Relaxed crystal structures

SmAg4Cd2 (I4/mmm), relaxed in r2SCAN:
{"group": "I4/mmm", "cell": {"a": 7.164, "c": 5.528}, "sites": [["Sm", "2a", 0, 0, 0], ["Ag", "8h", 0.3068, 0.3068, 0], ["Cd", "4d", 0, 0.5, 0.25]]}

Ba2Ag4Cd5 (Fmmm), relaxed in r2SCAN:
{"group": "Fmmm", "cell": {"a": 6.098, "b": 10.345, "c": 18.102}, "sites": [["Ba", "8i", 0, 0, 0.3631], ["Ag", "16m", 0, 0.1545, 0.1292], ["Cd", "4a", 0, 0, 0], ["Cd", "8e", 0.25, 0.25, 0], ["Cd", "8f", 0.25, 0.25, 0.25]]}

KAg5Cd7 (Imm2), relaxed in r2SCAN:
{"group": "Imm2", "cell": {"a": 5.671, "b": 9.917, "c": 9.806}, "sites": [["K", "2a", 0, 0, 0], ["Ag", "2b", 0, 0.5, 0.2774], ["Ag", "8e", 0.2497, 0.2494, 0.7542], ["Cd", "2a", 0, 0, 0.3527], ["Cd", "2a", 0, 0, 0.6564], ["Cd", "2b", 0, 0.5, 0.7275], ["Cd", "4d", 0, 0.2941, 0.5017], ["Cd", "4d", 0, 0.3484, 0.0079]]}

Ag4Cd3Sn (Pmma), relaxed in r2SCAN:
{"group": "Pmma", "cell": {"a": 9.605, "b": 6.216, "c": 5.212}, "sites": [["Ag", "4g", 0, 0.2438, 0], ["Ag", "4k", 0.25, 0.2411, 0.343], ["Cd", "2c", 0, 0, 0.5], ["Cd", "2e", 0.25, 0, 0.8549], ["Cd", "2f", 0.25, 0.5, 0.8706], ["Sn", "2d", 0, 0.5, 0.5]]}

DyAg4Cd (F-43m), relaxed in r2SCAN:
{"group": "F-43m", "cell": {"a": 7.798}, "sites": [["Dy", "4a", 0, 0, 0], ["Ag", "16e", 0.6247, 0.6247, 0.6247], ["Cd", "4c", 0.25, 0.25, 0.25]]}

SmAg4Cd (F-43m), relaxed in r2SCAN:
{"group": "F-43m", "cell": {"a": 7.854}, "sites": [["Sm", "4a", 0, 0, 0], ["Ag", "16e", 0.6245, 0.6245, 0.6245], ["Cd", "4c", 0.25, 0.25, 0.25]]}

BaAg3Cd2 (Cmmm), relaxed in r2SCAN:
{"group": "Cmmm", "cell": {"a": 6.01, "b": 10.305, "c": 4.678}, "sites": [["Ba", "2a", 0, 0, 0], ["Ag", "4i", 0, 0.3374, 0], ["Ag", "2c", 0.5, 0, 0.5], ["Cd", "4f", 0.25, 0.25, 0.5]]}
